Relaxed structures from a DFT study of a free-standing (001) film of 6 cation layers cut from tetragonal (P42/nmc) Hf0.5Zr0.5O2; indexed on a 3.6 × 3.6 × 5.2 Å cell, Hf and Zr in alternate planes, 1×2 cell, bare

They can include metastable forms, forms that only their symmetry keeps from distorting, and reference structures, such as a clean host or a free molecule. Many lattices were held, and may come from another functional. Learned potentials proposed many of the starting structures, and made any amorphous part.

A film (12 Hf, 48 O and 12 Zr atoms), relaxed in r2SCAN+rVV10:
72
Lattice="5.0628 0 0 0 10.1264 0 0 0 29" pbc="T T F"
O 1.202 1.331 7.007
O 3.777 3.818 7.005
O 1.202 6.394 7.007
O 3.776 8.881 7.005
Zr 2.491 0.042 7.888
Zr 2.491 5.105 7.888
Hf 5.021 2.574 8
Hf 5.02 7.637 8
O 3.727 1.288 8.882
O 1.252 3.861 8.875
O 3.727 6.351 8.882
O 1.251 8.925 8.875
O 1.156 1.359 9.617
O 3.811 3.802 9.615
O 1.155 6.422 9.617
O 3.81 8.866 9.615
Hf 4.994 0.067 10.593
Zr 2.466 2.599 10.573
Hf 4.994 5.131 10.593
Zr 2.466 7.662 10.573
O 3.724 1.319 11.581
O 1.213 3.88 11.574
O 3.724 6.383 11.581
O 1.213 8.943 11.574
O 1.181 1.336 12.195
O 3.748 3.861 12.194
O 1.181 6.399 12.195
O 3.748 8.924 12.194
Zr 2.451 0.055 13.193
Hf 4.982 2.585 13.202
Zr 2.452 5.118 13.193
Hf 4.982 7.648 13.202
O 3.727 1.326 14.208
O 1.185 3.84 14.204
O 3.727 6.389 14.208
O 1.185 8.904 14.205
O 1.182 1.308 14.793
O 3.725 3.856 14.793
O 1.182 6.371 14.793
O 3.725 8.919 14.793
Hf 4.98 0.057 15.799
Zr 2.448 2.588 15.807
Hf 4.98 5.12 15.799
Zr 2.448 7.652 15.807
O 3.726 1.313 16.807
O 1.161 3.852 16.804
O 3.726 6.376 16.807
O 1.161 8.915 16.804
O 1.186 1.329 17.423
O 3.698 3.83 17.422
O 1.185 6.392 17.422
O 3.698 8.893 17.422
Zr 2.438 0.046 18.426
Hf 4.968 2.577 18.407
Zr 2.438 5.109 18.426
Hf 4.968 7.64 18.408
O 3.778 1.255 19.385
O 1.121 3.877 19.382
O 3.778 6.318 19.385
O 1.121 8.94 19.382
O 1.217 1.317 20.123
O 3.691 3.805 20.12
O 1.216 6.38 20.122
O 3.691 8.869 20.12
Hf 4.987 0.028 20.999
Hf 4.986 5.091 20.999
Zr 2.457 2.559 21.113
Zr 2.456 7.622 21.112
O 3.743 1.272 21.995
O 1.168 3.849 21.992
O 3.743 6.335 21.995
O 1.168 8.912 21.992

A film (12 Hf, 48 O and 12 Zr atoms), relaxed in r2SCAN+rVV10:
72
Lattice="5.0628 0 0 0 10.1264 0 0 0 29.3" pbc="T T F"
O 4.458 0.999 7.038
O 1.582 6.02 7.034
O 4.321 8.236 6.98
O 4.148 3.933 7.218
Zr 3.469 9.675 7.943
Zr 2.761 4.908 8.144
Hf 0.47 7.193 8.108
Hf 4.881 2.441 8.32
O 1.854 8.55 8.641
O 1.616 3.364 8.705
O 4.03 6.197 9.216
O 3.628 1.079 9.462
O 1.033 1.197 9.647
O 1.452 6.164 9.742
O 4.301 8.733 9.698
O 4.019 3.63 9.905
Zr 2.627 7.663 10.525
Zr 2.368 2.393 10.58
Hf 4.944 0.169 10.936
Hf 5.013 5.181 10.897
O 1.649 9.185 11.395
O 1.603 4.064 11.457
O 3.708 6.505 11.876
O 3.677 1.485 12.009
O 1.125 1.385 12.262
O 1.133 6.455 12.273
O 4.112 9.082 12.507
O 4.195 4.124 12.601
Zr 2.408 0.043 13.237
Zr 2.405 5.099 13.193
Hf 4.904 2.46 13.547
Hf 4.913 7.475 13.522
O 1.62 3.464 14.092
O 1.574 8.539 14.077
O 3.647 6.148 14.543
O 3.664 1.073 14.571
O 1.106 1.105 14.876
O 1.095 6.173 14.884
O 4.133 3.493 15.243
O 4.107 8.574 15.204
Zr 2.369 2.464 15.867
Zr 2.371 7.528 15.853
Hf 4.876 0.078 16.158
Hf 4.879 5.146 16.164
O 1.548 4.096 16.74
O 1.546 9.155 16.732
O 3.632 1.421 17.165
O 3.626 6.488 17.154
O 1.071 1.398 17.55
O 1.066 6.458 17.555
O 4.055 9.12 17.847
O 4.058 4.063 17.859
Zr 2.352 0.027 18.512
Zr 2.35 5.091 18.516
Hf 4.851 2.452 18.792
Hf 4.851 7.517 18.791
O 1.418 3.557 19.424
O 1.416 8.622 19.421
O 3.602 1.131 19.733
O 3.603 6.196 19.731
O 1.033 1.177 20.305
O 1.035 6.24 20.306
O 3.885 3.584 20.489
O 3.883 8.649 20.484
Zr 2.35 7.56 21.25
Zr 2.349 2.496 21.251
Hf 4.81 0.04 21.353
Hf 4.811 5.103 21.353
O 1.155 3.839 22.134
O 1.154 8.901 22.132
O 3.558 1.227 22.32
O 3.559 6.292 22.32
